Relaxed structures from a DFT study of these cases:
- an O vacancy with added 2 H near the interface of amorphous HfO2 on amorphous InGa3Zn2O8
- an O vacancy near the interface of amorphous HfO2 on amorphous InGa3Zn2O8

They can include metastable forms and reference structures, such as a clean host or a free molecule. Learned potentials proposed many of the starting structures, and made any amorphous part.

A periodic cell (Ga30H2Hf40In10O159Zn20, charge +4), relaxed in r2SCAN:
261
Lattice="11 0 0 0 11 0 0 0 25.96" pbc="T T T"
Ga 0.872 4.804 0.263
O 0.635 1.292 0.369
Ga 1.851 9.3 0.562
O 4.56 5.694 0.718
O 4.32 10.96 0.665
O 0.658 7.924 0.776
O 3.51 8.425 0.918
Zn 4.792 1.861 1.014
O 10.281 5.776 0.987
In 9.732 2.413 1.092
O 7.687 9.944 1.34
Zn 7.282 0.833 1.736
O 1.865 5.477 1.727
O 7.215 5.844 1.713
Zn 7.12 7.943 1.8
In 9.788 9.829 1.849
O 1.03 10.316 1.915
Ga 1.412 1.272 2.114
Zn 5.773 4.544 2.135
Ga 4.533 9.744 2.107
O 3.169 1.999 2.171
O 6.243 2.586 2.16
Ga 0.534 6.751 2.303
O 9.107 7.784 2.292
O 0.608 3.026 2.359
O 9.333 0.851 2.48
Ga 8.923 5.554 2.537
In 3.488 6.752 2.474
O 8.901 3.68 2.562
Zn 2.675 3.809 2.72
O 5.268 8.048 2.859
O 5.783 0.027 3.009
O 1.718 7.843 3.192
O 4.281 4.89 3.383
O 3.349 10.14 3.464
O 10.602 5.774 3.587
Zn 4.075 0.979 3.686
Zn 7.589 2.805 3.653
Ga 1.507 9.657 3.717
Ga 0.207 4.048 3.882
O 1.173 0.74 4.029
O 10.325 9.636 4.012
O 8.172 6.053 4.267
In 10.092 0.793 4.505
In 9.1 7.926 4.465
Ga 6.766 10.622 4.489
O 1.934 4.255 4.58
Ga 5.499 7.855 4.706
O 7.141 8.86 4.697
O 8.029 0.965 4.946
O 3.506 6.896 4.871
O 10.263 2.946 5.019
O 6.639 3.537 5.111
Ga 3.505 5.044 5.162
O 3.711 1.929 5.253
Ga 7.231 5.179 5.533
O 1.662 9.39 5.603
O 5.901 6.41 5.731
O 5.907 0.205 6.016
In 1.93 1.183 5.968
Zn 5.095 2.855 6.129
Ga 2.803 8.073 6.069
O 9.765 7.887 6.445
O 4.614 8.692 6.356
O 10.819 0.318 6.562
Zn 0.013 9.33 6.635
Ga 7.466 1.097 6.773
Ga 10.49 3.364 6.784
O 4.105 4.48 6.84
Ga 4.768 10.37 7.15
O 1.113 2.625 7.258
O 10.522 5.116 7.286
O 7.925 5.209 7.278
O 3.071 0.051 7.43
Zn 5.694 7.241 7.411
O 6.31 2.309 7.584
O 9.116 2.307 7.566
Ga 9.123 6.614 7.591
O 2.08 7.484 7.669
O 8.316 10.755 7.822
Zn 1.005 5.921 8.003
Ga 9.936 0.627 8.208
O 7.41 7.645 8.293
In 7.71 3.589 8.621
Ga 4.28 4.656 8.722
O 0.388 9.839 8.69
O 5.772 10.409 8.697
Zn 1.922 2.507 8.908
O 4.589 6.625 8.884
Ga 7.452 9.426 8.887
Ga 2.209 10.313 8.879
Zn 5.463 1.529 9.21
O 10.215 6.923 9.174
O 3.826 2.896 9.264
O 2.383 5.471 9.429
Ga 2.893 7.397 9.401
O 6.066 4.597 9.648
O 3.489 9.175 9.565
O 2.012 0.736 10.008
Ga 10.716 8.65 9.985
O 9.914 1.037 10.063
O 7.198 2.026 10.059
In 6.347 6.633 10.21
O 8.935 9.327 10.178
O 8.908 4.148 10.396
O 1.058 3.124 10.549
Ga 9.582 5.855 10.576
O 1.392 7.837 10.593
O 6.399 8.807 10.555
Ga 4.853 9.921 10.68
O 4.88 0.751 10.889
Ga 8.286 0.914 11.019
Ga 1.74 4.773 11.027
Zn 0.525 0.289 11.088
In 3.308 1.996 11.298
O 8.215 6.824 11.254
Zn 7.079 3.471 11.45
O 0.036 5.391 11.627
In 10.268 2.947 11.656
Ga 7.914 8.768 11.713
O 3.257 4.054 11.841
O 5.006 6.714 11.836
O 0.036 9.523 11.88
O 7.68 10.661 12.225
O 4.415 9.448 12.414
O 8.307 2.189 12.485
Ga 4.54 5.132 12.518
Ga 1.266 8.138 12.471
O 10.805 1.128 12.668
O 6.082 4.163 12.875
O 2.151 6.456 12.935
H 9.842 7.494 12.909
O 2.59 0.991 12.963
Zn 5.579 8.111 13.15
O 0.694 3.557 13.319
O 10.66 7.446 13.418
O 7.526 8.128 13.42
Zn 10.129 10.392 13.395
Hf 0.435 5.476 13.744
Zn 3.412 10.344 13.692
Hf 7.174 0.812 13.999
O 2.05 8.729 14.145
Hf 1.179 1.746 14.16
O 5.421 1.945 14.394
O 4.233 5.286 14.41
O 9.537 5.25 14.524
Zn 8.131 6.727 14.59
O 8.714 10.668 14.693
Hf 3.166 7.028 14.767
Hf 5.627 3.921 14.921
O 4.907 8.016 14.985
O 0.39 10.957 15.109
O 5.992 10.667 15.28
O 7.992 2.154 15.363
O 10.545 2.339 15.353
O 1.544 5.786 15.382
O 2.508 2.393 15.542
O 3.172 10.682 15.608
O 7.136 4.984 15.691
Hf 9.175 3.785 15.824
Hf 9.614 0.762 16.109
Hf 4.538 1.142 16.119
Hf 1.489 9.583 16.21
O 7.782 7.647 16.3
Hf 6.11 8.97 16.477
O 4.87 3.286 16.645
O 2.632 7.724 16.667
O 10.869 7.931 16.658
O 0.092 4.175 16.955
Hf 1.94 3.097 17.304
Hf 0.961 6.325 17.269
O 5.348 7.234 17.544
O 10.256 10.373 17.47
O 5.901 1.113 17.607
O 8.747 4.682 17.603
Hf 6.881 5.939 17.632
O 9.334 1.917 17.832
Hf 9.173 8.494 17.763
O 7.581 9.807 17.75
H 9.3 5.439 17.899
O 3.389 1.771 17.99
O 2.134 10.052 17.97
O 2.335 4.917 18.117
O 4.984 9.675 18.052
O 0.822 1.921 18.483
Hf 3.67 8.099 18.536
Hf 5.282 2.783 18.742
O 6.127 4.606 18.782
O 8.25 6.908 18.754
Hf 10.25 3.583 18.936
O 10.775 5.749 18.889
O 1.661 7.488 19.024
Hf 10.099 0.459 19.222
Hf 6.451 10.944 19.272
Hf 2.742 0.42 19.43
O 10.171 8.44 19.526
O 6.946 2.049 19.769
O 3.849 6.492 19.834
O 4.675 0.91 20.033
O 8.891 4.457 20.148
Hf 1.807 5.643 20.077
O 8.431 10.761 20.096
O 3.26 9.443 20.155
O 0.773 10.845 20.192
O 0.787 3.883 20.324
O 9.89 2.076 20.474
O 4.37 3.492 20.452
Hf 9.478 6.438 20.498
Hf 0.921 8.807 20.618
O 6.194 9.742 20.975
O 2.408 1.672 21.095
Hf 7.671 3.207 21.273
O 0.419 6.774 21.295
O 8.126 7.673 21.334
Hf 4.679 5.327 21.387
Hf 0.575 2.232 21.601
O 6.665 4.91 21.785
Hf 8.16 9.611 21.843
O 2.621 5.522 21.88
Hf 4.4 9.036 21.934
Hf 4.261 2.013 22.039
O 10.357 9.457 21.953
O 5.335 7.18 22.096
O 2.295 8.406 22.179
O 9.141 5.618 22.407
O 6.266 2.133 22.488
O 4.229 10.961 22.528
O 8.719 2.805 22.951
O 4.279 3.963 22.965
Hf 7.281 6.647 22.954
O 0.492 3.459 23.137
O 0.49 0.899 23.231
Hf 1.632 6.755 23.199
O 7.302 8.656 23.512
O 8.741 10.728 23.509
Hf 10.723 10.125 23.816
Hf 9.65 4.38 23.933
O 3.189 1.707 24.026
O 0.291 8.16 23.993
O 4.32 8.917 24.039
Hf 7.128 2.154 24.418
O 5.849 5.913 24.446
O 3.143 6.354 24.439
O 0.324 5.758 24.564
Hf 3.937 10.855 24.585
O 6.091 0.268 24.654
Hf 1.29 2.181 24.691
O 8.556 6.415 24.687
Hf 4.167 4.449 24.893
O 1.929 10.237 24.949
O 8.051 3.853 25.119
Hf 7.532 9.952 25.183
O 5.443 2.949 25.413
Hf 4.699 7.432 25.373
O 10.69 3.462 25.535
O 2.345 3.8 25.521
Hf 10.188 7.324 25.471
O 9.643 9.386 25.564
Zn 7.219 5.431 25.826
O 8.22 1.201 25.877
O 6.373 8.329 25.948

A periodic cell (Ga30H2Hf40In10O159Zn20, charge +4), relaxed in r2SCAN:
261
Lattice="11 0 0 0 11 0 0 0 25.96" pbc="T T T"
Ga 0.869 4.81 0.258
O 0.626 1.294 0.372
Ga 1.85 9.301 0.563
O 4.56 5.694 0.715
O 4.321 10.962 0.663
O 0.654 7.927 0.771
O 3.51 8.426 0.918
Zn 4.79 1.863 1.01
O 10.278 5.781 0.985
In 9.73 2.415 1.093
O 7.683 9.948 1.335
Zn 7.279 0.835 1.732
O 1.863 5.48 1.723
O 7.215 5.845 1.708
Zn 7.119 7.944 1.798
In 9.785 9.833 1.845
O 1.028 10.317 1.915
Ga 1.41 1.274 2.114
Zn 5.771 4.546 2.13
Ga 4.533 9.746 2.105
O 3.167 2.001 2.168
O 6.242 2.588 2.157
Ga 0.532 6.754 2.299
O 9.105 7.789 2.29
O 0.608 3.028 2.361
O 9.329 0.853 2.48
Ga 8.922 5.556 2.533
In 3.488 6.753 2.472
O 8.901 3.683 2.562
Zn 2.672 3.811 2.717
O 5.269 8.05 2.857
O 5.783 0.029 3.008
O 1.717 7.845 3.188
O 4.279 4.89 3.38
O 3.348 10.142 3.462
Zn 7.587 2.807 3.65
O 10.601 5.778 3.584
Zn 4.074 0.981 3.683
Ga 1.506 9.658 3.716
Ga 0.205 4.052 3.881
O 1.173 0.741 4.029
O 10.325 9.638 4.011
O 8.17 6.058 4.263
In 10.092 0.795 4.503
In 9.101 7.929 4.462
Ga 6.766 10.624 4.487
O 1.933 4.259 4.58
Ga 5.501 7.856 4.704
O 7.142 8.863 4.697
O 8.03 0.966 4.946
O 3.508 6.897 4.867
O 10.265 2.949 5.019
O 6.641 3.539 5.108
O 3.712 1.934 5.248
Ga 3.506 5.044 5.159
Ga 7.233 5.182 5.53
O 1.663 9.39 5.601
O 5.902 6.412 5.73
O 5.908 0.208 6.014
In 1.932 1.189 5.965
Zn 5.098 2.856 6.125
Ga 2.805 8.074 6.066
O 9.766 7.888 6.444
O 4.616 8.693 6.354
O 10.823 0.32 6.561
Zn 0.014 9.331 6.634
Ga 7.467 1.097 6.772
Ga 10.492 3.366 6.784
O 4.106 4.48 6.837
Ga 4.769 10.371 7.147
O 1.116 2.629 7.259
O 10.524 5.118 7.288
O 7.929 5.213 7.274
O 3.074 0.055 7.425
Zn 5.699 7.245 7.409
O 6.312 2.311 7.581
O 9.119 2.308 7.565
Ga 9.127 6.617 7.592
O 2.086 7.483 7.666
O 8.319 10.757 7.824
Zn 1.011 5.921 7.995
Ga 9.94 0.63 8.206
O 7.414 7.646 8.296
In 7.714 3.592 8.616
Ga 4.285 4.658 8.716
O 0.392 9.838 8.689
O 5.776 10.409 8.692
Zn 1.926 2.506 8.907
O 4.594 6.626 8.881
Ga 7.456 9.428 8.889
Ga 2.212 10.315 8.874
Zn 5.471 1.525 9.205
O 10.22 6.928 9.175
O 3.831 2.898 9.267
O 2.39 5.466 9.421
Ga 2.9 7.397 9.397
O 6.07 4.599 9.642
O 3.494 9.177 9.553
O 2.021 0.738 10.005
Ga 10.725 8.653 9.99
O 9.92 1.039 10.061
O 7.204 2.027 10.053
In 6.352 6.634 10.211
O 8.94 9.329 10.182
O 8.911 4.154 10.39
O 1.057 3.118 10.55
Ga 9.588 5.859 10.575
O 1.405 7.829 10.594
O 6.401 8.812 10.555
Ga 4.851 9.92 10.677
O 4.891 0.749 10.886
Ga 8.292 0.916 11.015
Ga 1.74 4.769 11.013
Zn 0.531 0.301 11.086
In 3.322 1.995 11.293
O 8.221 6.826 11.259
Zn 7.079 3.473 11.442
O 0.045 5.39 11.625
In 10.265 2.955 11.656
Ga 7.914 8.771 11.714
O 4.996 6.718 11.823
O 3.245 4.052 11.853
O 0.06 9.53 11.871
O 7.689 10.666 12.226
O 4.389 9.437 12.402
O 8.314 2.197 12.476
Ga 4.53 5.14 12.514
Ga 1.288 8.142 12.47
O 10.803 1.131 12.673
O 6.085 4.186 12.858
H 9.855 7.491 12.893
O 2.6 0.982 12.951
O 2.162 6.459 12.951
Zn 5.563 8.111 13.146
O 0.652 3.554 13.345
O 10.673 7.458 13.404
O 7.508 8.135 13.416
Zn 10.153 10.375 13.397
Hf 0.441 5.488 13.746
Zn 3.414 10.332 13.704
Hf 7.21 0.805 14.002
Hf 1.192 1.737 14.144
O 2.051 8.721 14.163
O 5.474 1.968 14.385
O 4.248 5.292 14.409
O 9.545 5.283 14.523
Zn 8.114 6.727 14.574
O 8.741 10.651 14.699
Hf 3.165 7.02 14.788
Hf 5.662 3.948 14.907
O 4.901 8.025 14.989
O 0.419 10.943 15.078
O 8.077 2.151 15.334
O 6.003 10.676 15.271
O 1.546 5.752 15.398
O 10.651 2.328 15.474
O 2.562 2.388 15.498
O 3.182 10.684 15.61
O 7.174 5.04 15.661
Hf 9.216 3.785 15.808
Hf 9.661 0.73 16.128
Hf 4.534 1.17 16.083
Hf 1.482 9.575 16.222
O 7.777 7.662 16.289
Hf 6.122 8.977 16.47
O 4.913 3.306 16.626
O 10.864 7.909 16.629
O 2.624 7.712 16.676
O 10.966 4.265 16.962
Hf 1.878 3.084 17.236
Hf 0.922 6.315 17.283
O 5.368 7.226 17.541
O 10.346 10.326 17.451
O 5.862 1.121 17.598
Hf 6.902 5.934 17.622
O 8.469 4.189 17.681
Hf 9.182 8.472 17.737
O 7.619 9.824 17.736
O 9.317 1.771 17.872
O 3.349 1.814 17.972
H 7.874 3.506 18.04
O 2.181 10.047 17.961
O 2.288 4.864 18.102
O 5.023 9.657 18.074
O 0.784 1.967 18.449
Hf 3.675 8.091 18.532
Hf 5.217 2.802 18.736
O 8.308 6.841 18.699
O 6.069 4.635 18.781
Hf 10.258 3.606 18.951
O 10.818 5.719 18.951
O 1.655 7.486 19.022
Hf 10.074 0.412 19.232
Hf 6.44 10.952 19.252
Hf 2.75 0.418 19.42
O 10.161 8.451 19.513
O 6.939 2.114 19.708
O 3.834 6.474 19.811
O 4.674 0.925 20.016
Hf 1.796 5.627 20.075
O 8.392 10.776 20.112
O 8.894 4.444 20.176
O 3.27 9.439 20.15
O 0.797 10.838 20.169
O 0.785 3.872 20.368
O 9.902 2.05 20.467
O 4.334 3.495 20.457
Hf 9.482 6.427 20.483
Hf 0.925 8.802 20.614
O 6.179 9.749 20.965
O 2.405 1.659 21.09
Hf 7.65 3.206 21.28
O 0.416 6.784 21.303
O 8.111 7.666 21.306
Hf 4.668 5.333 21.379
Hf 0.57 2.215 21.602
O 6.654 4.906 21.783
Hf 8.141 9.602 21.833
O 2.618 5.534 21.883
Hf 4.399 9.043 21.931
O 10.346 9.47 21.934
Hf 4.243 2.021 22.047
O 5.327 7.182 22.08
O 2.291 8.419 22.18
O 9.135 5.626 22.409
O 6.257 2.124 22.473
O 4.224 10.968 22.526
Hf 7.278 6.645 22.944
O 8.71 2.8 22.95
O 4.275 3.966 22.965
O 0.477 3.446 23.145
O 0.49 0.891 23.239
Hf 1.629 6.765 23.196
O 7.29 8.65 23.502
O 8.728 10.721 23.502
Hf 10.706 10.124 23.804
Hf 9.649 4.378 23.926
O 3.181 1.711 24.023
O 0.279 8.165 23.983
O 4.321 8.92 24.038
Hf 7.124 2.153 24.415
O 5.843 5.917 24.438
O 3.137 6.358 24.442
O 0.32 5.761 24.559
Hf 3.931 10.857 24.583
O 6.089 0.269 24.651
Hf 1.282 2.183 24.693
O 8.548 6.424 24.686
Hf 4.162 4.453 24.892
O 1.934 10.238 24.953
O 8.044 3.858 25.109
Hf 7.524 9.949 25.178
O 5.439 2.95 25.408
Hf 4.697 7.435 25.369
O 10.684 3.468 25.538
O 2.341 3.801 25.52
Hf 10.182 7.327 25.467
O 9.635 9.388 25.56
Zn 7.215 5.436 25.82
O 8.218 1.208 25.873
O 6.372 8.328 25.945

A periodic cell (Ga30H2Hf40In10O159Zn20, charge +4), relaxed in r2SCAN:
261
Lattice="11 0 0 0 11 0 0 0 25.96" pbc="T T T"
Ga 0.881 4.886 0.236
O 0.613 1.402 0.48
Ga 1.858 9.344 0.573
O 4.575 5.706 0.741
O 4.428 10.938 0.654
O 0.651 7.979 0.793
O 3.506 8.443 0.92
Zn 4.859 1.847 0.968
O 10.289 5.822 0.998
In 9.681 2.429 1.052
O 7.701 9.952 1.342
O 1.872 5.58 1.698
O 7.253 5.843 1.721
Zn 7.297 0.829 1.774
Zn 7.159 7.945 1.785
In 9.796 9.857 1.871
O 1.018 10.349 1.925
O 3.219 1.963 2.092
Zn 5.779 4.558 2.088
Ga 4.582 9.762 2.116
Ga 1.43 1.321 2.179
O 6.25 2.602 2.165
Ga 0.504 6.81 2.321
O 9.147 7.817 2.318
Zn 2.731 3.839 2.372
In 3.493 6.809 2.447
O 9.343 0.882 2.495
O 0.847 3.154 2.57
O 8.912 3.655 2.555
Ga 8.956 5.518 2.562
O 5.336 8.079 2.817
O 5.815 0.047 3.048
O 4.191 4.791 3.315
O 1.688 7.879 3.252
O 3.359 10.18 3.439
O 10.622 5.781 3.605
Zn 4.114 1.029 3.662
Zn 7.568 2.847 3.668
Ga 1.508 9.712 3.709
O 1.162 0.749 4.039
Ga 0.382 4.154 4.072
O 10.303 9.672 4.07
O 8.177 6.05 4.274
In 10.069 0.834 4.527
In 9.092 7.931 4.479
Ga 6.75 10.626 4.554
O 3.664 6.945 4.686
Ga 5.537 7.831 4.682
O 7.146 8.862 4.743
O 8.009 0.973 5.001
O 10.331 2.969 5.051
O 6.641 3.573 5.144
O 1.844 4.698 5.137
Ga 3.675 5.071 5.102
O 3.671 2.056 5.167
Ga 7.295 5.196 5.604
O 1.697 9.463 5.599
O 5.883 6.354 5.73
In 1.958 1.184 5.948
Ga 2.798 8.057 5.874
O 5.849 0.219 6.054
Zn 5.09 2.831 6.15
O 4.581 8.699 6.298
O 9.824 7.82 6.429
Zn 10.989 9.335 6.539
O 10.792 0.332 6.581
Ga 7.429 1.093 6.827
Ga 10.463 3.245 6.855
O 4.051 4.468 6.854
Zn 1.656 5.195 7.085
O 1.185 2.642 7.245
Ga 4.713 10.33 7.18
O 8.099 5.21 7.297
O 2.081 7.164 7.296
O 3.048 0.124 7.432
O 10.757 4.975 7.35
Zn 5.59 7.252 7.386
Ga 9.562 6.381 7.519
O 6.287 2.321 7.618
O 9.083 2.259 7.636
O 8.249 10.713 7.848
Ga 9.889 0.521 8.249
O 7.124 7.711 8.418
In 7.67 3.608 8.665
O 0.279 9.827 8.676
O 5.696 10.444 8.74
Ga 4.255 4.599 8.766
O 4.495 6.574 8.84
Ga 2.114 10.3 8.805
Zn 1.91 2.393 8.932
Ga 2.731 7.244 9.05
Ga 7.353 9.437 8.954
O 2.373 5.27 9.195
O 10.007 6.949 9.241
O 3.422 9.089 9.248
Zn 5.428 1.466 9.282
O 3.826 2.797 9.304
O 6.019 4.61 9.638
O 1.976 0.652 10.035
Ga 10.646 8.581 9.971
O 9.839 0.976 10.091
O 7.121 2.043 10.11
In 6.234 6.688 10.176
O 1.421 7.766 10.325
O 8.846 9.324 10.266
O 0.892 3.074 10.464
O 8.815 4.176 10.472
Ga 4.593 9.837 10.59
Ga 9.418 5.914 10.657
O 6.179 8.85 10.743
Ga 1.581 4.743 10.777
O 4.782 0.621 10.98
Zn 0.443 0.246 11.074
Ga 8.217 0.93 11.057
In 3.289 1.988 11.331
O 8.023 6.84 11.345
Zn 7.026 3.513 11.506
O 0.023 5.514 11.538
In 10.196 2.946 11.696
O 3.059 4.094 11.764
O 4.856 6.695 11.799
Ga 7.785 8.809 11.781
O 0.204 9.355 11.891
Ga 1.904 8.331 12.069
O 3.551 9.256 12.143
O 7.576 10.717 12.254
O 8.294 2.228 12.513
Ga 4.352 5.125 12.504
O 10.821 1.089 12.672
O 5.875 4.123 12.847
O 2.09 6.665 12.92
H 10.454 8.098 12.874
O 2.596 1.07 13.033
Zn 5.458 7.938 13.119
O 0.564 3.652 13.286
O 7.306 8.287 13.48
Zn 10.35 10.344 13.494
Hf 0.345 5.648 13.633
O 10.239 7.44 13.556
Zn 3.229 10.345 13.752
Hf 7.207 0.789 14.048
Hf 1.136 1.891 14.149
O 1.933 8.79 14.347
O 4.135 5.349 14.395
O 5.456 1.974 14.45
O 9.523 5.251 14.548
Zn 8.489 7.119 14.458
O 8.799 10.64 14.672
Hf 3.059 7.107 14.796
Hf 5.517 3.956 14.932
O 4.798 8.142 14.91
O 0.439 0.034 15.136
O 1.442 5.829 15.322
O 6.001 10.674 15.283
O 8.044 2.079 15.413
O 10.535 2.377 15.369
O 2.485 2.431 15.536
O 3.191 10.7 15.667
Hf 9.136 3.81 15.813
O 7.084 4.805 15.775
Hf 9.639 0.775 16.115
Hf 4.54 1.141 16.127
O 7.825 7.635 16.261
Hf 1.434 9.599 16.262
Hf 6.143 8.95 16.421
O 4.748 3.323 16.672
O 2.609 7.683 16.726
O 10.867 7.931 16.687
O 0.139 4.167 16.997
Hf 2 3.111 17.323
Hf 0.961 6.295 17.251
O 5.36 7.228 17.451
O 10.345 10.372 17.474
O 5.922 1.148 17.605
O 8.781 4.7 17.611
Hf 6.897 5.922 17.59
O 7.623 9.837 17.688
Hf 9.181 8.498 17.77
O 9.375 1.901 17.872
H 9.329 5.453 17.915
O 3.403 1.733 17.995
O 5.063 9.66 18.047
O 2.222 9.998 18.015
O 2.359 4.945 18.128
O 0.87 1.935 18.52
Hf 3.689 8.128 18.52
Hf 5.29 2.803 18.738
O 8.255 6.916 18.742
O 6.128 4.632 18.79
Hf 10.293 3.583 18.935
O 10.8 5.76 18.908
O 1.675 7.508 19.069
Hf 10.127 0.465 19.23
Hf 6.469 10.953 19.238
Hf 2.761 0.415 19.444
O 10.174 8.441 19.543
O 6.964 2.074 19.765
O 3.89 6.516 19.811
O 4.699 0.928 20.039
O 8.922 4.462 20.149
Hf 1.827 5.666 20.076
O 8.442 10.758 20.07
O 3.324 9.453 20.174
O 0.802 10.835 20.201
O 4.36 3.504 20.44
O 0.808 3.905 20.359
O 9.925 2.073 20.502
Hf 9.491 6.449 20.491
Hf 0.938 8.806 20.609
O 6.21 9.761 20.97
O 2.421 1.668 21.128
Hf 7.7 3.223 21.258
Hf 4.708 5.353 21.346
O 0.429 6.786 21.323
O 8.129 7.68 21.333
Hf 0.603 2.264 21.628
O 6.684 4.927 21.775
Hf 8.161 9.624 21.828
O 2.663 5.573 21.874
Hf 4.43 9.06 21.933
Hf 4.285 2.033 22.024
O 10.349 9.474 21.956
O 5.348 7.193 22.111
O 2.31 8.443 22.187
O 9.153 5.631 22.413
O 6.289 2.159 22.483
O 4.248 10.986 22.541
O 4.295 3.983 22.946
O 8.746 2.828 22.954
Hf 7.294 6.66 22.95
O 0.537 3.479 23.187
Hf 1.66 6.796 23.189
O 0.486 0.937 23.282
O 7.311 8.672 23.508
O 8.728 10.761 23.497
Hf 10.701 10.157 23.797
Hf 9.677 4.4 23.93
O 0.336 8.213 24.016
O 3.211 1.752 24.059
O 4.316 8.937 24.056
Hf 7.16 2.166 24.397
O 5.862 5.913 24.462
O 3.158 6.357 24.45
O 6.115 0.299 24.631
O 0.338 5.804 24.557
Hf 3.963 10.885 24.587
Hf 1.313 2.194 24.742
O 8.574 6.437 24.69
Hf 4.19 4.46 24.862
O 1.95 10.345 25.006
O 8.099 3.854 25.141
Hf 7.534 9.966 25.179
O 5.485 2.979 25.401
Hf 4.712 7.448 25.371
Hf 10.2 7.368 25.466
O 10.716 3.514 25.567
O 2.374 3.826 25.594
O 9.636 9.415 25.55
Zn 7.255 5.442 25.826
O 8.225 1.206 25.884
O 6.396 8.331 25.937
